Relaxed structures: P4/nmm SnO(001) on Fm-3m BaSe(100)

8 cells of SnO(001) on 5 of BaSe(100), with [1-10] along [01-3]; the film is strained by −2.7% and −2.7% in the plane and +2.3% along its normal. The learned potential PET-MAD placed the film on the substrate, for up to three pairs of terminations. DFT then relaxed up to 6 Å on each side of the interface, with the rest of the substrate held and the rest of the film rigid, and the same atoms of each slab alone.

The interface (30 Ba, 80 O, 30 Se and 80 Sn atoms), relaxed in r2SCAN+rVV10:
220
Lattice="4.6734 9.3468 0 -9.3468 4.6734 0 0 0 56" pbc="T T F"
Se 0.002 0.005 6.822
Ba -2.334 2.34 6.845
Se -4.672 4.679 6.822
Se 0.002 4.679 6.822
Ba -7.008 7.014 6.845
Ba -2.334 7.014 6.845
Ba 2.339 7.014 6.845
Se -4.672 9.352 6.822
Se 0.002 9.352 6.822
Ba -2.334 11.687 6.845
Ba 0.003 0.005 10.074
Se -2.335 2.343 10.08
Ba -4.67 4.679 10.074
Ba 0.003 4.679 10.074
Se -7.008 7.017 10.08
Se -2.335 7.017 10.08
Se 2.338 7.017 10.08
Ba -4.67 9.352 10.074
Ba 0.003 9.352 10.074
Se -2.335 11.69 10.08
Se 0 0 13.395
Ba -2.337 2.337 13.395
Se -4.673 4.673 13.395
Se 0 4.673 13.395
Ba -7.01 7.01 13.395
Ba -2.337 7.01 13.395
Ba 2.337 7.01 13.395
Se -4.673 9.347 13.395
Se 0 9.347 13.395
Ba -2.337 11.684 13.395
Ba 0 0 16.699
Se -2.337 2.337 16.699
Ba -4.673 4.673 16.699
Ba 0 4.673 16.699
Se -7.01 7.01 16.699
Se -2.337 7.01 16.699
Se 2.337 7.01 16.699
Ba -4.673 9.347 16.699
Ba 0 9.347 16.699
Se -2.337 11.684 16.699
Ba -2.328 2.332 20.014
Se -4.671 4.675 19.981
Se 0 4.673 20.018
Ba -7.02 7.009 20.024
Ba -2.327 7.009 20.023
Ba 2.328 7.013 20.014
Se -4.675 9.344 19.979
Se -0.003 9.352 20.036
Ba -2.337 11.683 20.014
Se -4.67 14.013 20.036
Ba -4.671 4.679 23.211
Ba -4.677 9.34 23.206
Se -2.302 2.361 23.269
Ba 0 4.673 23.309
Se -6.984 6.99 23.315
Se -2.362 7.029 23.315
Se 2.303 6.984 23.269
Ba -0.008 9.362 23.318
Se -2.337 11.682 23.301
Ba -4.665 14.002 23.321
Sn -3.043 1.659 26.937
Sn 0.536 3.051 26.864
Sn -7.651 4.207 26.886
Sn -4.182 5.198 26.854
Sn -0.517 6.329 26.865
Sn 3.064 7.719 26.933
Sn -5.145 8.85 26.853
Sn -1.673 9.84 26.889
O -2.397 5.712 27.934
O -6.931 8.339 27.933
O -2.326 11.696 27.866
O -1.282 2.4 27.969
O -4.665 7.024 27.951
O 1.305 6.979 27.965
O -3.681 3.433 28.058
O -5.953 4.743 28.103
O -8.225 6.073 28.072
O -1.102 7.977 28.079
O -3.374 9.304 28.103
O -5.644 10.617 28.054
O 0.01 4.69 28.236
O 2.349 9.362 28.227
O -0.094 10.389 28.27
O -4.557 13.007 28.265
Sn -1.836 4.067 29.233
Sn 1.857 5.312 29.23
Sn -6.431 6.552 29.199
Sn -2.897 7.496 29.201
Sn -0.58 0.727 29.317
Sn -5.365 2.908 29.259
Sn 0.604 8.648 29.319
Sn -3.961 11.141 29.257
Sn -2.91 1.768 31.802
Sn 0.595 2.936 31.802
Sn -7.584 4.104 31.802
Sn -4.079 5.273 31.802
Sn -0.574 6.441 31.802
Sn 2.931 7.609 31.802
Sn -5.247 8.778 31.802
Sn -1.742 9.946 31.802
O -1.158 2.352 32.986
O -3.495 3.52 32.987
O -5.832 4.689 32.986
O 0.01 4.688 32.987
O -8.169 5.857 32.987
O -2.327 5.858 32.986
O -4.664 7.025 32.987
O 1.178 7.026 32.986
O -7 8.194 32.986
O -1.158 8.193 32.987
O -3.495 9.363 32.986
O 2.347 9.362 32.987
O -5.832 10.53 32.987
O 0.01 10.531 32.986
O -2.327 11.698 32.987
O -4.663 12.868 32.986
Sn -0.573 0.599 34.172
Sn -5.247 2.936 34.172
Sn -1.742 4.104 34.172
Sn 1.763 5.272 34.172
Sn -6.415 6.441 34.172
Sn -2.91 7.609 34.172
Sn 0.595 8.777 34.172
Sn -4.078 11.114 34.172
Sn -2.91 1.768 36.682
Sn 0.595 2.936 36.682
Sn -7.584 4.104 36.682
Sn -4.079 5.273 36.682
Sn -0.574 6.441 36.682
Sn 2.931 7.609 36.682
Sn -5.247 8.778 36.682
Sn -1.742 9.946 36.682
O -1.158 2.352 37.867
O -3.495 3.52 37.868
O -5.832 4.689 37.867
O 0.01 4.688 37.868
O -8.169 5.857 37.868
O -2.327 5.858 37.867
O -4.664 7.025 37.868
O 1.178 7.026 37.867
O -7 8.194 37.867
O -1.158 8.193 37.868
O -3.495 9.363 37.867
O 2.347 9.362 37.868
O -5.832 10.53 37.868
O 0.01 10.531 37.867
O -2.327 11.698 37.868
O -4.663 12.868 37.867
Sn -0.573 0.599 39.053
Sn -5.247 2.936 39.053
Sn -1.742 4.104 39.053
Sn 1.763 5.272 39.053
Sn -6.415 6.441 39.053
Sn -2.91 7.609 39.053
Sn 0.595 8.777 39.053
Sn -4.078 11.114 39.053
Sn -2.91 1.768 41.563
Sn 0.595 2.936 41.563
Sn -7.584 4.104 41.563
Sn -4.079 5.273 41.563
Sn -0.574 6.441 41.563
Sn 2.931 7.609 41.563
Sn -5.247 8.778 41.563
Sn -1.742 9.946 41.563
O -1.158 2.352 42.748
O -3.495 3.52 42.748
O -5.832 4.689 42.748
O 0.01 4.688 42.748
O -8.169 5.857 42.748
O -2.327 5.858 42.748
O -4.664 7.025 42.748
O 1.178 7.026 42.748
O -7 8.194 42.748
O -1.158 8.193 42.748
O -3.495 9.363 42.748
O 2.347 9.362 42.748
O -5.832 10.53 42.748
O 0.01 10.531 42.748
O -2.327 11.698 42.748
O -4.663 12.868 42.748
Sn -0.573 0.599 43.934
Sn -5.247 2.936 43.934
Sn -1.742 4.104 43.934
Sn 1.763 5.272 43.934
Sn -6.415 6.441 43.934
Sn -2.91 7.609 43.934
Sn 0.595 8.777 43.934
Sn -4.078 11.114 43.934
Sn -2.913 1.774 46.552
Sn 0.592 2.942 46.552
Sn -7.587 4.11 46.552
Sn -4.082 5.279 46.552
Sn -0.576 6.447 46.552
Sn 2.929 7.615 46.552
Sn -5.25 8.784 46.552
Sn -1.745 9.952 46.552
O -1.162 2.358 47.734
O -3.499 3.527 47.739
O -5.836 4.695 47.734
O 0.006 4.695 47.739
O -8.172 5.863 47.739
O -2.331 5.863 47.734
O -4.667 7.032 47.739
O 1.175 7.032 47.734
O -7.004 8.2 47.734
O -1.162 8.2 47.739
O -3.499 9.368 47.734
O 2.343 9.368 47.739
O -5.836 10.537 47.739
O 0.006 10.537 47.734
O -2.331 11.705 47.739
O -4.667 12.873 47.734
Sn -0.576 0.604 48.934
Sn -5.25 2.941 48.934
Sn -1.745 4.109 48.934
Sn 1.76 5.278 48.934
Sn -6.418 6.446 48.934
Sn -2.913 7.614 48.934
Sn 0.592 8.783 48.934
Sn -4.082 11.12 48.934

The strained slab of P4/nmm SnO(001) alone (80 O and 80 Sn atoms), relaxed in r2SCAN+rVV10:
160
Lattice="4.6734 9.3468 0 -9.3468 4.6734 0 0 0 35.84" pbc="T T F"
Sn -2.908 1.768 6.899
Sn 0.599 2.937 6.899
Sn -7.582 4.105 6.899
Sn -4.076 5.272 6.899
Sn -0.572 6.442 6.899
Sn 2.933 7.612 6.898
Sn -5.245 8.779 6.898
Sn -1.741 9.947 6.898
O -1.154 2.353 8.088
O -3.491 3.52 8.09
O -5.829 4.688 8.089
O 0.014 4.689 8.088
O -8.165 5.858 8.089
O -2.323 5.857 8.089
O -4.66 7.026 8.088
O 1.18 7.027 8.089
O -6.996 8.194 8.09
O -1.157 8.195 8.089
O -3.494 9.363 8.089
O 2.348 9.364 8.09
O -5.83 10.532 8.088
O 0.012 10.531 8.088
O -2.325 11.699 8.089
O -4.662 12.869 8.088
Sn -0.571 0.6 9.275
Sn -5.245 2.935 9.275
Sn -1.739 4.104 9.275
Sn 1.765 5.274 9.275
Sn -6.412 6.441 9.275
Sn -2.909 7.609 9.275
Sn 0.596 8.779 9.275
Sn -4.078 11.116 9.275
Sn -2.907 1.764 11.86
Sn 0.598 2.933 11.86
Sn -7.58 4.101 11.86
Sn -4.075 5.27 11.86
Sn -0.57 6.438 11.86
Sn 2.935 7.606 11.86
Sn -5.243 8.775 11.86
Sn -1.738 9.943 11.86
O -1.155 2.349 13.045
O -3.491 3.517 13.045
O -5.828 4.686 13.045
O 0.014 4.685 13.045
O -8.165 5.853 13.045
O -2.323 5.854 13.045
O -4.66 7.022 13.045
O 1.182 7.023 13.045
O -6.996 8.191 13.045
O -1.155 8.19 13.045
O -3.491 9.36 13.045
O 2.35 9.358 13.045
O -5.828 10.527 13.045
O 0.014 10.528 13.045
O -2.323 11.695 13.045
O -4.66 12.865 13.045
Sn -0.57 0.596 14.231
Sn -5.243 2.933 14.231
Sn -1.738 4.101 14.231
Sn 1.767 5.269 14.231
Sn -6.411 6.438 14.231
Sn -2.906 7.606 14.231
Sn 0.599 8.774 14.231
Sn -4.075 11.111 14.231
Sn -2.907 1.764 16.741
Sn 0.598 2.933 16.741
Sn -7.58 4.101 16.741
Sn -4.075 5.27 16.741
Sn -0.57 6.438 16.741
Sn 2.935 7.606 16.741
Sn -5.243 8.775 16.741
Sn -1.738 9.943 16.741
O -1.155 2.349 17.926
O -3.491 3.517 17.926
O -5.828 4.686 17.926
O 0.014 4.685 17.926
O -8.165 5.853 17.926
O -2.323 5.854 17.926
O -4.66 7.022 17.926
O 1.182 7.023 17.926
O -6.996 8.191 17.926
O -1.155 8.19 17.926
O -3.491 9.36 17.926
O 2.35 9.358 17.926
O -5.828 10.527 17.926
O 0.014 10.528 17.926
O -2.323 11.695 17.926
O -4.66 12.865 17.926
Sn -0.57 0.596 19.112
Sn -5.243 2.933 19.112
Sn -1.738 4.101 19.112
Sn 1.767 5.269 19.112
Sn -6.411 6.438 19.112
Sn -2.906 7.606 19.112
Sn 0.599 8.774 19.112
Sn -4.075 11.111 19.112
Sn -2.907 1.764 21.622
Sn 0.598 2.933 21.622
Sn -7.58 4.101 21.622
Sn -4.075 5.27 21.622
Sn -0.57 6.438 21.622
Sn 2.935 7.606 21.622
Sn -5.243 8.775 21.622
Sn -1.738 9.943 21.622
O -1.155 2.349 22.807
O -3.491 3.517 22.807
O -5.828 4.686 22.807
O 0.014 4.685 22.807
O -8.165 5.853 22.807
O -2.323 5.854 22.807
O -4.66 7.022 22.807
O 1.182 7.023 22.807
O -6.996 8.191 22.807
O -1.155 8.19 22.807
O -3.491 9.36 22.807
O 2.35 9.358 22.807
O -5.828 10.527 22.807
O 0.014 10.528 22.807
O -2.323 11.695 22.807
O -4.66 12.865 22.807
Sn -0.57 0.596 23.993
Sn -5.243 2.933 23.993
Sn -1.738 4.101 23.993
Sn 1.767 5.269 23.993
Sn -6.411 6.438 23.993
Sn -2.906 7.606 23.993
Sn 0.599 8.774 23.993
Sn -4.075 11.111 23.993
Sn -2.909 1.771 26.611
Sn 0.596 2.939 26.611
Sn -7.583 4.107 26.611
Sn -4.078 5.276 26.611
Sn -0.573 6.444 26.611
Sn 2.932 7.612 26.611
Sn -5.246 8.781 26.611
Sn -1.741 9.949 26.611
O -1.159 2.355 27.792
O -3.495 3.523 27.797
O -5.832 4.692 27.792
O 0.01 4.692 27.797
O -8.169 5.86 27.797
O -2.327 5.86 27.792
O -4.664 7.028 27.797
O 1.178 7.028 27.792
O -7 8.197 27.792
O -1.159 8.197 27.797
O -3.495 9.365 27.792
O 2.346 9.365 27.797
O -5.832 10.534 27.797
O 0.01 10.533 27.792
O -2.327 11.702 27.797
O -4.664 12.87 27.792
Sn -0.573 0.601 28.993
Sn -5.246 2.938 28.993
Sn -1.741 4.106 28.993
Sn 1.764 5.275 28.993
Sn -6.415 6.443 28.993
Sn -2.91 7.611 28.993
Sn 0.596 8.78 28.993
Sn -4.078 11.116 28.993
